Relaxed structures from a DFT study of a Si dangling bond (backed by three Si, a centre of the Pb family) near the interface of Si2N2O on Si(001)

They can include metastable forms and reference structures, such as a clean host or a free molecule. Learned potentials proposed many of the starting structures, and made any amorphous part.

A reaction's end (H9N50O25Si161, charge +1), relaxed in r2SCAN:
245
Lattice="11.5491 0 0 0 11.5491 0 -0.0578 0.2343 28.0609" pbc="T T T"
O 7.36 7.475 0.104
N 11.327 0.233 0.168
N 3.5 3.334 0.357
Si 9.491 3.913 0.714
Si 6.538 11.483 0.677
Si 1.384 0.329 0.894
Si 5.103 3.701 0.915
Si 5.894 7.631 0.867
Si 1.365 7.765 0.907
Si 9.701 0.097 0.988
Si 10.479 7.806 0.986
Si 2.075 4.022 1.143
Si 1.901 9.805 2.035
Si 5.818 1.813 2.099
Si 9.623 5.87 2.073
Si 5.966 9.643 2.099
Si 9.528 2.064 2.244
Si 5.587 5.709 2.181
Si 9.759 9.671 2.248
Si 1.673 2.083 2.41
Si 1.924 5.981 2.364
Si 7.646 5.814 3.44
Si 3.901 9.757 3.373
Si 3.812 1.918 3.478
Si 7.628 1.991 3.585
Si 11.474 5.774 3.593
Si 7.79 9.617 3.567
Si 0.096 9.746 3.611
Si 11.361 2.042 3.737
Si 3.829 5.928 3.685
Si 3.834 0.046 4.877
Si 3.838 3.881 4.862
Si 7.676 3.938 4.89
Si 7.687 7.703 4.907
Si 11.537 7.764 4.911
Si 3.871 7.896 4.908
Si 7.703 11.582 4.903
Si 11.515 0.075 5.004
Si 11.479 3.947 5.043
Si 5.763 0.062 6.247
Si 5.748 3.938 6.241
Si 1.931 0.072 6.285
Si 1.933 3.894 6.262
Si 9.546 3.936 6.33
Si 9.609 7.749 6.291
Si 1.929 7.785 6.263
Si 5.773 7.803 6.292
Si 9.583 11.596 6.327
Si 1.929 1.997 7.641
Si 5.768 2.01 7.599
Si 1.946 5.827 7.601
Si 5.741 5.842 7.628
Si 1.905 9.7 7.644
Si 9.588 1.995 7.657
Si 9.593 5.84 7.682
Si 5.769 9.725 7.654
Si 9.583 9.677 7.676
Si -0.012 2.001 8.985
Si 3.855 2.023 8.982
Si 7.664 2.007 9.003
Si 0.019 5.801 8.972
Si 3.829 5.818 9.003
Si 7.656 5.835 9.018
Si -0.011 9.692 9.009
Si 3.836 9.716 9.008
Si 7.665 9.722 9.044
Si 0.015 7.724 10.309
Si 3.833 7.756 10.318
Si 7.652 7.766 10.348
Si -0.007 0.094 10.352
Si 3.846 0.128 10.354
Si 7.669 0.12 10.397
Si 0.006 3.899 10.386
Si 3.826 3.905 10.404
Si 7.67 3.903 10.401
Si 9.624 7.731 11.622
Si 9.625 0.106 11.714
Si 1.925 0.165 11.712
Si 9.623 3.894 11.748
Si 5.727 7.729 11.694
Si 1.928 7.762 11.681
Si 5.737 0.128 11.761
Si 1.905 3.9 11.803
Si 5.743 3.883 11.778
Si 1.921 9.744 12.943
Si 9.637 9.656 12.935
Si 9.589 5.861 13.041
Si 5.705 9.677 12.976
Si 5.753 5.818 13.098
Si 1.933 5.875 13.1
Si 5.73 2.013 13.24
Si 9.671 1.983 13.162
Si 1.906 1.999 13.25
Si 7.679 9.54 14.19
Si 3.786 9.702 14.333
Si 0.014 9.825 14.264
Si 7.687 5.787 14.443
Si 11.505 5.996 14.374
Si 7.746 1.935 14.506
Si 3.861 5.809 14.495
Si -0.019 2.036 14.674
Si 3.805 1.988 14.7
Si 7.67 11.367 15.578
Si 7.61 7.748 15.721
Si 3.79 7.806 15.713
Si -0.002 8 15.656
Si 0.04 4.187 15.827
Si 7.833 3.895 15.866
Si 3.813 11.448 15.906
Si 11.461 11.493 15.925
Si 3.817 4.014 16.072
Si 9.571 8.223 16.89
Si 5.864 10.68 16.882
Si 1.87 7.874 17.074
Si 5.665 8.167 17.054
Si 9.387 11.099 17.129
Si 5.913 3.694 17.188
Si 9.757 4.45 17.26
Si 1.819 4.652 17.324
Si 1.842 11.113 17.251
O 9.302 0.986 17.998
N 1.704 6.309 18.027
N 1.92 9.453 17.976
N 9.116 9.591 18.044
N 6.08 2.193 18.232
H 10.067 3.364 18.237
O 5.343 7.259 18.433
O 1.504 3.516 18.49
Si 9.789 6.6 18.455
N 1.942 0.671 18.601
N 6.346 4.69 18.628
Si 6.143 0.49 18.705
N 8.274 7.16 19.09
Si 1.742 2.215 19.414
Si 5.529 5.98 19.432
Si 8.887 1.382 19.481
Si 6.579 3.242 19.476
Si 8.316 8.857 19.471
H 8.834 3.808 19.574
N 11.032 7.039 19.649
N 4.861 11.217 19.602
Si 3.317 0.344 19.713
Si 1.133 6.558 19.679
Si 1.665 9.456 19.677
N 7.469 0.57 19.905
H 7.939 6.696 19.929
O 6.844 9.432 19.93
N 3.383 2.053 19.975
N 8.266 3.048 19.96
N 4.149 5.12 20.015
O 0.084 9.655 20.018
N 2.117 7.914 20.335
O 10.137 1.17 20.458
N 2.521 10.631 20.603
Si 4.13 3.4 20.689
Si 10.859 8.403 20.721
Si 5.514 10.011 20.746
N 1.364 5.311 20.775
O 6.302 6.474 20.837
N 0.808 2.505 20.932
O 5.739 3.082 20.853
N 9.24 8.796 20.939
Si 3.02 5.474 21.245
N 4.74 8.584 21.421
Si 7.472 0.337 21.617
Si 10.866 2.072 21.606
Si 8.417 3.26 21.81
O 10.021 3.498 21.765
Si 1.356 3.909 21.791
Si 3.083 8.133 21.806
N 3.071 3.88 21.888
N 6.012 11.137 21.995
H 7.674 4.463 22.14
Si 5.92 7.452 22.114
O -0.011 8.199 22.185
Si 2.412 10.783 22.277
N 8.716 10.989 22.323
N 8.018 1.768 22.518
N 3.063 6.586 22.515
Si 8.693 9.298 22.48
O 3.597 0.204 22.701
N 7.177 8.485 22.747
O 1.062 11.434 22.832
N 2.603 9.267 22.985
Si 5.109 0.331 23.225
N 10.747 1.436 23.219
Si 9.147 0.701 23.425
N 5.156 2.046 23.38
N 0.799 4.26 23.425
H 6.042 2.512 23.524
N 5.387 6.385 23.463
H 6.807 8.807 23.643
Si 11.105 8.08 23.747
Si 0.818 1.087 23.9
O 7.945 6.056 23.858
N 10.53 6.505 23.931
N 9.742 9.139 23.908
N 2.191 2.136 23.961
Si 3.777 5.98 23.997
Si 3.862 2.612 24.313
N 3.487 4.323 24.448
Si 11.315 5.106 24.414
Si 6.527 5.959 24.614
Si 2.201 9.364 24.645
Si 1.878 3.693 24.684
Si 9.209 5.945 24.82
N 0.884 8.221 24.843
N 5.389 11.355 24.813
H 1.788 10.705 24.931
N 8.514 11.56 24.902
N 9.869 4.351 24.998
H 5.216 10.405 25.117
O 6.549 4.451 25.208
Si 9.206 10.03 25.286
N 3.216 6.8 25.404
O 0.562 0.708 25.452
O 3.454 9.309 25.744
O 6.436 7.097 25.779
N 0.691 5.52 25.851
Si 1.519 6.984 25.872
N 4.122 2.075 25.972
Si 5.407 0.966 26.078
N 6.854 1.946 26.133
O 8.072 9.181 26.096
O 8.919 6.681 26.238
N 9.789 1.738 26.309
N 1.624 3.231 26.342
O 10.409 10.491 26.284
Si 8.252 0.98 26.374
Si 9.756 3.434 26.437
Si 10.974 0.479 26.549
Si 6.868 3.615 26.594
Si 7.7 7.698 26.609
Si 3.552 7.954 26.656
Si 2.937 2.43 27.153
Si 0.795 4.419 27.261
N 8.363 3.88 27.353
N 1.99 7.668 27.389
O 5.445 11.645 27.459
O 5.772 4.236 27.563
H 10.022 8.186 27.633
N 10.779 3.994 27.681
O 4.723 8.032 27.728
O 2.409 1.005 27.787
N 8.14 0.286 28.002

A reaction's end (H9N50O25Si161, charge +1), relaxed in r2SCAN under constraints:
245
Lattice="11.5491 0 0 0 11.5491 0 -0.0578 0.2343 28.0609" pbc="T T T"
O 7.358 7.471 0.102
N 11.325 0.232 0.174
N 3.5 3.332 0.363
Si 9.49 3.914 0.718
Si 6.538 11.483 0.677
Si 1.382 0.331 0.897
Si 5.101 3.7 0.923
Si 5.895 7.628 0.867
Si 1.363 7.765 0.91
Si 9.699 0.098 0.989
Si 10.476 7.807 0.99
Si 2.074 4.022 1.144
Si 1.897 9.806 2.039
Si 5.814 1.81 2.105
Si 9.619 5.871 2.078
Si 5.963 9.642 2.099
Si 9.523 2.065 2.249
Si 5.584 5.709 2.187
Si 9.755 9.673 2.252
Si 1.669 2.085 2.414
Si 1.919 5.98 2.367
Si 7.642 5.814 3.446
Si 3.898 9.756 3.376
Si 3.806 1.917 3.483
Si 7.623 1.989 3.591
Si 11.47 5.774 3.597
Si 7.785 9.617 3.571
Si 0.091 9.746 3.615
Si 11.356 2.042 3.742
Si 3.825 5.928 3.689
Si 3.827 0.044 4.881
Si 3.831 3.88 4.866
Si 7.668 3.937 4.895
Si 7.679 7.703 4.912
Si 11.53 7.764 4.915
Si 3.864 7.896 4.912
Si 7.695 11.581 4.91
Si 11.509 0.074 5.01
Si 11.473 3.947 5.047
Si 5.74 3.938 6.247
Si 1.924 0.071 6.291
Si 5.753 0.06 6.254
Si 1.926 3.895 6.267
Si 9.538 3.936 6.335
Si 9.601 7.748 6.295
Si 1.922 7.785 6.267
Si 5.765 7.802 6.297
Si 9.575 11.594 6.333
Si 1.92 1.997 7.647
Si 5.757 2.01 7.605
Si 1.937 5.827 7.607
Si 5.731 5.842 7.634
Si 9.577 1.995 7.662
Si 9.583 5.84 7.687
Si 1.896 9.697 7.65
Si 5.757 9.722 7.662
Si 9.572 9.674 7.682
Si 3.844 2.024 8.99
Si 7.653 2.006 9.009
Si 11.527 2 8.99
Si 0.009 5.801 8.976
Si 3.819 5.819 9.011
Si 7.646 5.834 9.023
Si 3.823 9.712 9.019
Si 11.527 9.689 9.014
Si 7.653 9.719 9.051
Si 0.002 7.721 10.317
Si 3.818 7.752 10.334
Si -0.019 0.092 10.355
Si 3.832 0.126 10.36
Si 7.655 0.118 10.402
Si -0.006 3.899 10.39
Si 3.813 3.907 10.413
Si 7.656 3.903 10.406
Si 7.639 7.763 10.356
Si 9.611 7.732 11.629
Si 9.612 0.101 11.714
Si 1.909 0.162 11.717
Si 5.717 7.729 11.708
Si 1.908 7.757 11.698
Si 5.722 0.123 11.766
Si 1.888 3.9 11.813
Si 5.731 3.883 11.786
Si 9.61 3.893 11.75
Si 9.625 9.656 12.943
Si 9.572 5.859 13.045
Si 1.908 9.743 12.951
Si 5.694 9.678 12.989
Si 5.731 5.815 13.112
Si 1.916 5.868 13.122
Si 5.705 2.01 13.243
Si 9.654 1.979 13.158
Si 1.89 1.997 13.255
Si 7.671 9.549 14.203
Si 3.771 9.699 14.34
Si 0.001 9.83 14.271
Si 11.474 6.007 14.395
Si 7.728 1.912 14.493
Si 3.844 5.803 14.519
Si 7.676 5.8 14.453
Si 3.783 1.98 14.709
Si 11.508 2.018 14.674
Si 7.656 11.37 15.601
Si 3.777 7.806 15.724
Si 7.593 7.759 15.738
Si -0.016 8.012 15.672
Si 7.748 3.868 15.847
Si 0.031 4.168 15.834
Si 3.796 11.441 15.912
Si 11.446 11.491 15.942
Si 3.793 3.999 16.088
Si 9.554 8.268 16.896
Si 5.842 10.691 16.899
Si 9.673 4.628 17.124
Si 1.86 7.873 17.087
Si 5.647 8.178 17.07
Si 5.872 3.671 17.24
Si 9.375 11.149 17.162
Si 1.804 4.649 17.348
Si 1.833 11.11 17.263
O 9.313 1.048 18.003
N 1.682 6.305 18.036
N 1.91 9.449 17.984
N 9.102 9.621 18.055
H 10.429 3.381 18.212
N 6.093 2.194 18.258
O 5.328 7.264 18.436
O 1.446 3.497 18.489
Si 9.787 6.658 18.479
N 1.934 0.665 18.608
N 6.331 4.697 18.621
Si 6.152 0.493 18.726
H 9.819 3.59 18.692
N 8.265 7.18 19.089
Si 1.738 2.205 19.428
Si 5.518 5.978 19.432
Si 8.859 1.419 19.505
Si 6.667 3.262 19.493
Si 8.302 8.879 19.486
N 4.859 11.213 19.608
Si 3.32 0.344 19.716
Si 1.129 6.557 19.699
N 11.026 7.043 19.662
Si 1.66 9.457 19.689
N 7.498 0.472 19.879
N 8.289 3.017 19.931
H 7.925 6.701 19.919
O 6.815 9.395 19.934
N 3.39 2.06 19.95
N 4.128 5.129 20.001
O 0.077 9.654 20.019
N 2.109 7.913 20.344
O 10.146 1.151 20.447
N 2.518 10.632 20.608
Si 4.143 3.407 20.671
Si 10.85 8.414 20.738
O 5.744 3.112 20.835
N 1.354 5.301 20.781
O 6.29 6.478 20.831
Si 5.509 10.011 20.759
N 0.823 2.481 20.942
N 9.23 8.801 20.947
Si 3.015 5.466 21.249
N 4.732 8.585 21.432
Si 7.488 0.337 21.604
Si 10.865 2.053 21.601
Si 8.455 3.27 21.676
O 10.067 3.49 21.762
Si 1.357 3.893 21.799
Si 3.08 8.129 21.818
N 3.076 3.871 21.878
N 6.023 11.139 21.993
H 7.719 4.457 22.083
Si 5.915 7.45 22.115
O -0.016 8.206 22.194
Si 2.418 10.781 22.285
N 8.714 10.985 22.34
N 8.047 1.781 22.475
N 3.057 6.578 22.519
Si 8.685 9.3 22.495
O 3.608 0.195 22.704
N 7.17 8.481 22.752
O 1.07 11.427 22.844
N 2.599 9.263 22.993
Si 5.123 0.331 23.224
N 10.754 1.426 23.222
Si 9.14 0.721 23.417
N 5.165 2.044 23.379
N 0.808 4.26 23.434
H 6.048 2.531 23.459
N 5.383 6.384 23.464
H 6.796 8.803 23.646
Si 11.1 8.079 23.758
Si 0.817 1.084 23.903
O 7.945 6.053 23.858
N 10.532 6.501 23.931
N 9.735 9.132 23.92
N 2.198 2.129 23.963
Si 3.777 5.976 24
Si 3.872 2.611 24.31
N 3.492 4.318 24.447
Si 11.317 5.103 24.42
Si 6.527 5.961 24.613
Si 1.886 3.684 24.683
Si 2.198 9.364 24.652
Si 9.208 5.942 24.818
N 5.393 11.357 24.815
N 0.88 8.222 24.852
H 1.787 10.704 24.946
N 8.514 11.572 24.905
N 9.873 4.352 25.009
H 5.221 10.406 25.117
O 6.544 4.459 25.221
Si 9.201 10.04 25.288
N 3.212 6.795 25.408
O 0.566 0.713 25.462
O 3.454 9.305 25.748
O 6.436 7.107 25.774
N 0.681 5.526 25.864
Si 1.515 6.984 25.878
N 4.124 2.075 25.974
Si 5.41 0.968 26.078
N 6.855 1.951 26.145
O 8.07 9.191 26.106
O 8.919 6.687 26.234
N 9.789 1.741 26.322
N 1.627 3.235 26.344
O 10.408 10.495 26.287
Si 8.252 0.984 26.375
Si 9.757 3.437 26.443
Si 10.974 0.482 26.552
Si 6.868 3.62 26.6
Si 7.7 7.703 26.605
Si 3.552 7.949 26.657
Si 2.939 2.43 27.154
Si 0.794 4.421 27.262
N 8.364 3.886 27.36
N 1.99 7.668 27.395
O 5.444 11.647 27.462
O 5.775 4.238 27.577
H 10.018 8.187 27.638
N 10.781 3.992 27.692
O 4.721 8.026 27.733
O 2.408 1.008 27.793
N 8.139 0.287 28.007

A reaction's end (H9N50O25Si161, charge +1), relaxed in r2SCAN:
245
Lattice="11.5491 0 0 0 11.5491 0 -0.0578 0.2343 28.0609" pbc="T T T"
O 7.359 7.476 0.111
N 11.325 0.233 0.172
N 3.5 3.332 0.363
Si 9.49 3.911 0.72
Si 6.537 11.481 0.674
Si 1.381 0.331 0.897
Si 5.101 3.7 0.921
Si 5.893 7.63 0.873
Si 1.363 7.767 0.914
Si 9.699 0.097 0.988
Si 10.477 7.807 0.993
Si 2.074 4.022 1.146
Si 1.897 9.807 2.041
Si 5.815 1.81 2.102
Si 9.62 5.87 2.079
Si 5.962 9.644 2.102
Si 5.585 5.708 2.187
Si 9.524 2.062 2.25
Si 9.756 9.673 2.253
Si 1.67 2.085 2.414
Si 1.92 5.98 2.369
Si 7.643 5.813 3.446
Si 3.897 9.757 3.377
Si 3.807 1.917 3.482
Si 7.622 1.989 3.589
Si 11.47 5.774 3.598
Si 7.786 9.617 3.571
Si 0.091 9.747 3.617
Si 11.357 2.042 3.742
Si 3.826 5.927 3.691
Si 3.828 0.045 4.882
Si 3.831 3.88 4.867
Si 7.669 3.937 4.895
Si 7.68 7.702 4.912
Si 11.531 7.764 4.916
Si 3.865 7.896 4.913
Si 7.697 11.581 4.909
Si 11.509 0.075 5.011
Si 11.473 3.947 5.048
Si 5.74 3.937 6.247
Si 1.924 0.072 6.291
Si 5.755 0.061 6.252
Si 1.926 3.894 6.268
Si 9.538 3.935 6.335
Si 9.602 7.748 6.296
Si 1.923 7.785 6.269
Si 5.766 7.802 6.298
Si 9.576 11.595 6.332
Si 1.92 1.996 7.648
Si 5.759 2.009 7.605
Si 1.937 5.826 7.609
Si 5.731 5.841 7.634
Si 9.578 1.995 7.663
Si 9.584 5.839 7.687
Si 1.897 9.699 7.651
Si 5.76 9.725 7.66
Si 9.573 9.675 7.681
Si 3.845 2.022 8.989
Si 7.653 2.006 9.009
Si 11.527 2.001 8.991
Si 0.009 5.801 8.977
Si 3.82 5.817 9.012
Si 7.646 5.834 9.023
Si 3.827 9.715 9.015
Si 7.655 9.721 9.05
Si 11.528 9.691 9.014
Si 0.003 7.723 10.316
Si 3.823 7.756 10.327
Si -0.019 0.094 10.357
Si 3.835 0.126 10.362
Si 7.656 0.119 10.402
Si -0.007 3.899 10.392
Si 3.816 3.902 10.414
Si 7.658 3.902 10.407
Si 7.639 7.765 10.354
Si 9.61 7.73 11.627
Si 9.611 0.105 11.718
Si 1.91 0.164 11.717
Si 5.717 7.724 11.705
Si 1.915 7.759 11.688
Si 5.725 0.126 11.77
Si 1.891 3.899 11.811
Si 5.733 3.88 11.788
Si 9.609 3.897 11.754
Si 1.906 9.743 12.948
Si 9.617 9.656 12.94
Si 9.573 5.862 13.049
Si 5.688 9.675 12.984
Si 5.739 5.814 13.11
Si 1.926 5.873 13.109
Si 9.653 1.983 13.165
Si 1.895 1.995 13.257
Si 5.713 2.009 13.252
Si 7.663 9.533 14.201
Si 3.768 9.697 14.339
Si -0.006 9.812 14.267
Si 11.493 5.995 14.374
Si 7.734 1.944 14.518
Si 3.849 5.801 14.511
Si 7.674 5.782 14.456
Si 3.787 1.991 14.711
Si 11.511 2.05 14.675
Si 7.623 11.369 15.584
Si 7.587 7.743 15.735
Si 3.773 7.804 15.72
Si -0.01 7.992 15.667
Si 0.015 4.2 15.839
Si 7.807 3.897 15.892
Si 3.789 11.447 15.905
Si 11.46 11.488 15.926
Si 3.805 4.005 16.092
Si 9.558 8.182 16.898
Si 5.827 10.69 16.905
Si 1.86 7.868 17.09
Si 5.641 8.177 17.067
Si 9.366 10.985 17.073
Si 5.894 3.682 17.23
Si 9.737 4.445 17.288
Si 1.803 4.649 17.335
Si 1.835 11.107 17.272
H 9.843 1.757 17.541
O 9.289 1.085 17.987
N 1.688 6.307 18.036
N 1.907 9.449 17.986
N 9.105 9.568 18.064
H 10.079 3.349 18.248
N 6.11 2.204 18.27
O 5.315 7.281 18.443
O 1.473 3.507 18.492
Si 9.779 6.576 18.491
N 1.928 0.669 18.61
N 6.304 4.709 18.625
Si 6.151 0.503 18.721
N 8.262 7.141 19.1
Si 1.732 2.216 19.429
Si 5.496 5.99 19.434
Si 6.633 3.29 19.514
Si 8.294 8.832 19.499
Si 8.824 1.516 19.571
N 4.864 11.224 19.612
Si 3.317 0.35 19.721
Si 1.123 6.557 19.694
N 11.024 7.042 19.657
Si 1.655 9.457 19.692
N 7.533 0.466 19.851
H 7.913 6.659 19.925
O 6.818 9.394 19.929
N 3.379 2.062 19.961
N 8.235 3.062 19.997
N 4.107 5.143 20.006
O 0.073 9.654 20.025
N 2.107 7.915 20.347
O 10.151 1.2 20.417
N 2.519 10.633 20.606
Si 4.118 3.419 20.675
Si 10.85 8.403 20.734
N 1.342 5.314 20.792
O 6.275 6.48 20.837
Si 5.511 10.01 20.755
N 0.815 2.496 20.946
O 5.713 3.128 20.853
N 9.227 8.779 20.952
Si 3.001 5.478 21.257
N 4.729 8.591 21.436
Si 7.507 0.322 21.594
Si 10.859 2.081 21.608
Si 8.431 3.286 21.729
O 10.046 3.504 21.796
Si 1.347 3.906 21.803
Si 3.077 8.134 21.82
N 3.062 3.882 21.888
N 6.035 11.144 21.982
Si 5.909 7.453 22.122
H 7.688 4.45 22.183
O -0.017 8.204 22.195
Si 2.425 10.784 22.283
N 8.734 10.975 22.329
N 8.051 1.763 22.477
N 3.054 6.587 22.529
Si 8.689 9.29 22.497
O 3.621 0.198 22.688
N 7.165 8.488 22.752
O 1.077 11.43 22.842
N 2.6 9.269 22.995
Si 5.133 0.336 23.216
N 10.755 1.423 23.216
Si 9.146 0.709 23.417
N 5.17 2.047 23.382
N 0.804 4.258 23.443
H 6.05 2.539 23.464
N 5.382 6.389 23.472
H 6.787 8.819 23.642
Si 11.103 8.076 23.758
Si 0.82 1.086 23.9
O 7.945 6.072 23.869
N 10.533 6.501 23.938
N 9.735 9.126 23.923
N 2.202 2.128 23.963
Si 3.775 5.978 24.007
Si 3.874 2.611 24.311
Si 11.315 5.103 24.429
N 3.493 4.319 24.45
Si 6.527 5.967 24.622
Si 1.887 3.681 24.684
Si 2.198 9.367 24.655
Si 9.209 5.947 24.827
N 5.395 11.356 24.807
N 0.883 8.222 24.852
H 1.787 10.706 24.95
N 8.515 11.563 24.901
N 9.868 4.354 25.013
H 5.215 10.406 25.108
O 6.551 4.46 25.219
Si 9.203 10.033 25.291
N 3.212 6.793 25.417
O 0.563 0.714 25.457
O 3.457 9.305 25.748
O 6.433 7.105 25.788
N 0.676 5.53 25.873
Si 1.514 6.985 25.884
N 4.125 2.073 25.974
Si 5.411 0.966 26.074
N 6.856 1.949 26.139
O 8.07 9.189 26.11
O 8.918 6.686 26.246
N 9.788 1.739 26.316
N 1.627 3.235 26.344
O 10.41 10.493 26.287
Si 8.252 0.98 26.371
Si 9.755 3.434 26.446
Si 10.974 0.481 26.55
Si 6.869 3.617 26.598
Si 7.699 7.703 26.615
Si 3.552 7.952 26.662
Si 2.939 2.43 27.154
Si 0.793 4.419 27.266
N 8.363 3.88 27.364
N 1.989 7.674 27.399
O 5.446 11.643 27.456
O 5.773 4.234 27.572
H 10.02 8.187 27.641
N 10.781 3.985 27.694
O 4.72 8.03 27.738
O 2.407 1.008 27.792
N 8.139 0.286 28.003

A reaction's end (H9N50O25Si161, charge +1), relaxed in r2SCAN:
245
Lattice="11.5491 0 0 0 11.5491 0 -0.0578 0.2343 28.0609" pbc="T T T"
O 7.358 7.476 0.103
N 11.325 0.23 0.174
N 3.501 3.331 0.365
Si 9.49 3.911 0.719
Si 6.539 11.482 0.675
Si 1.381 0.33 0.898
Si 5.101 3.699 0.924
Si 5.894 7.629 0.867
Si 1.362 7.765 0.91
Si 9.699 0.097 0.988
Si 10.474 7.807 0.993
Si 2.075 4.021 1.145
Si 1.896 9.805 2.041
Si 5.814 1.808 2.106
Si 9.618 5.87 2.079
Si 5.962 9.642 2.1
Si 5.584 5.709 2.187
Si 9.522 2.062 2.252
Si 9.754 9.673 2.254
Si 1.669 2.084 2.416
Si 1.919 5.979 2.368
Si 7.64 5.813 3.448
Si 3.896 9.756 3.378
Si 3.806 1.916 3.485
Si 7.621 1.987 3.594
Si 11.468 5.775 3.597
Si 7.783 9.617 3.572
Si 0.09 9.747 3.617
Si 11.355 2.042 3.743
Si 3.824 5.928 3.69
Si 3.825 0.044 4.885
Si 3.829 3.881 4.867
Si 7.665 3.937 4.898
Si 7.677 7.702 4.914
Si 11.528 7.764 4.916
Si 3.862 7.896 4.914
Si 7.692 11.579 4.914
Si 11.506 0.075 5.013
Si 11.47 3.948 5.048
Si 1.921 0.072 6.295
Si 5.749 0.058 6.261
Si 1.923 3.897 6.268
Si 5.736 3.937 6.25
Si 9.536 3.936 6.336
Si 9.598 7.749 6.296
Si 1.919 7.785 6.269
Si 5.762 7.802 6.3
Si 9.573 11.595 6.335
Si 1.916 2 7.649
Si 5.752 2.01 7.611
Si 1.933 5.829 7.61
Si 5.727 5.842 7.638
Si 9.574 1.996 7.665
Si 9.58 5.84 7.689
Si 1.89 9.697 7.653
Si 5.751 9.719 7.67
Si 9.569 9.674 7.684
Si 3.837 2.026 8.995
Si 7.65 2.007 9.012
Si 11.523 2.002 8.993
Si 0.004 5.802 8.979
Si 3.814 5.821 9.015
Si 7.643 5.835 9.026
Si 3.814 9.71 9.026
Si 11.523 9.69 9.018
Si 7.651 9.719 9.055
Si -0.003 7.721 10.321
Si 3.807 7.749 10.347
Si 3.822 0.126 10.363
Si 7.651 0.118 10.404
Si 11.525 0.094 10.357
Si -0.012 3.902 10.394
Si 3.805 3.911 10.419
Si 7.653 3.904 10.409
Si 7.638 7.762 10.36
Si 9.61 7.731 11.638
Si 9.608 0.102 11.717
Si 1.9 0.163 11.722
Si 5.715 7.738 11.709
Si 1.892 7.752 11.714
Si 5.715 0.128 11.764
Si 1.879 3.9 11.821
Si 5.726 3.887 11.787
Si 9.604 3.893 11.756
Si 9.622 9.658 12.948
Si 1.901 9.743 12.957
Si 5.689 9.686 12.991
Si 5.72 5.823 13.106
Si 1.9 5.86 13.147
Si 9.568 5.855 13.057
Si 5.697 2.012 13.24
Si 9.648 1.98 13.162
Si 1.88 1.997 13.261
Si 7.667 9.567 14.205
Si 3.768 9.705 14.341
Si -0.004 9.828 14.28
Si 11.451 5.991 14.438
Si 7.716 1.925 14.49
Si 3.842 5.811 14.518
Si 7.667 5.822 14.451
Si 3.777 1.985 14.707
Si 11.498 2.015 14.681
Si 7.656 11.387 15.605
Si 3.774 7.813 15.724
Si 7.58 7.777 15.736
Si -0.022 8.009 15.683
Si 7.727 3.881 15.839
Si -0.01 4.13 15.899
Si 3.795 11.448 15.912
Si 11.449 11.492 15.947
Si 3.791 4.007 16.077
Si 9.541 8.283 16.887
Si 5.842 10.707 16.901
Si 9.617 4.634 17.111
Si 1.861 7.874 17.091
Si 5.638 8.194 17.075
Si 5.859 3.681 17.243
Si 9.38 11.172 17.166
Si 1.816 4.65 17.349
Si 1.839 11.113 17.27
O 9.331 1.079 17.991
N 1.688 6.305 18.035
N 1.914 9.45 17.985
N 9.104 9.632 18.05
N 6.091 2.209 18.262
O 5.319 7.278 18.439
O 1.549 3.499 18.504
Si 9.768 6.64 18.467
N 1.952 0.664 18.615
N 6.322 4.712 18.615
Si 6.161 0.506 18.729
H 11.042 3.793 19.073
N 8.257 7.196 19.073
Si 1.764 2.199 19.447
H 10.372 3.891 19.388
Si 5.509 5.987 19.431
Si 8.874 1.468 19.489
Si 6.671 3.282 19.495
Si 8.305 8.889 19.482
N 11.018 7.039 19.642
N 4.872 11.21 19.605
Si 3.334 0.336 19.725
Si 1.123 6.553 19.697
Si 1.663 9.454 19.691
N 7.518 0.494 19.864
N 8.287 3.045 19.936
H 7.908 6.714 19.899
O 6.822 9.405 19.933
N 3.406 2.043 19.984
N 4.123 5.134 20
O 0.08 9.649 20.018
N 2.108 7.908 20.343
O 10.146 1.169 20.445
N 2.527 10.624 20.611
Si 4.148 3.409 20.681
Si 10.848 8.408 20.729
O 5.75 3.134 20.84
N 1.348 5.303 20.786
O 6.291 6.483 20.828
Si 5.517 10.015 20.76
N 9.232 8.8 20.941
N 0.836 2.476 20.953
Si 3.011 5.47 21.247
N 4.735 8.589 21.434
Si 7.504 0.345 21.589
Si 10.868 2.057 21.603
Si 8.456 3.276 21.679
O 10.069 3.492 21.785
Si 1.359 3.894 21.805
Si 3.083 8.129 21.817
N 3.076 3.879 21.881
N 6.036 11.149 21.985
H 7.723 4.46 22.102
Si 5.917 7.452 22.115
O -0.02 8.191 22.186
Si 2.425 10.778 22.287
N 8.723 10.987 22.332
N 8.051 1.782 22.474
N 3.058 6.58 22.519
Si 8.689 9.303 22.489
N 7.174 8.483 22.748
O 3.62 11.734 22.708
O 1.078 11.427 22.843
N 2.597 9.259 22.993
Si 5.136 0.333 23.22
N 10.76 1.422 23.222
Si 9.143 0.721 23.413
N 5.169 2.046 23.378
H 6.051 2.537 23.446
N 0.812 4.26 23.44
N 5.385 6.386 23.464
H 6.801 8.803 23.645
Si 11.1 8.074 23.753
Si 0.821 1.083 23.903
O 7.946 6.058 23.862
N 10.532 6.498 23.935
N 9.739 9.132 23.914
N 2.203 2.128 23.963
Si 3.778 5.975 23.999
Si 3.876 2.609 24.31
N 3.496 4.317 24.449
Si 11.318 5.1 24.424
Si 6.528 5.963 24.615
Si 1.891 3.681 24.685
Si 2.197 9.361 24.652
Si 9.209 5.94 24.823
N 0.88 8.218 24.849
N 5.403 11.357 24.813
H 1.785 10.7 24.946
N 8.518 11.569 24.901
N 9.873 4.35 25.013
H 5.222 10.407 25.113
O 6.546 4.461 25.223
Si 9.205 10.038 25.283
N 3.211 6.793 25.41
O 0.571 0.713 25.462
O 3.455 9.304 25.746
O 6.435 7.109 25.776
N 0.678 5.527 25.87
Si 1.514 6.983 25.879
N 4.126 2.073 25.975
Si 5.413 0.967 26.077
N 6.857 1.95 26.144
O 8.075 9.19 26.103
O 8.918 6.684 26.239
N 9.791 1.738 26.322
N 1.63 3.235 26.345
O 10.411 10.493 26.284
Si 8.254 0.981 26.371
Si 9.758 3.433 26.446
Si 10.977 0.48 26.55
Si 6.87 3.618 26.6
Si 7.701 7.704 26.606
Si 3.552 7.949 26.657
Si 2.941 2.429 27.154
Si 0.794 4.419 27.264
N 8.365 3.882 27.363
N 1.989 7.67 27.395
O 5.445 11.646 27.461
O 5.777 4.234 27.579
H 10.015 8.187 27.641
N 10.783 3.986 27.696
O 4.718 8.026 27.735
O 2.409 1.008 27.795
N 8.14 0.285 28.005
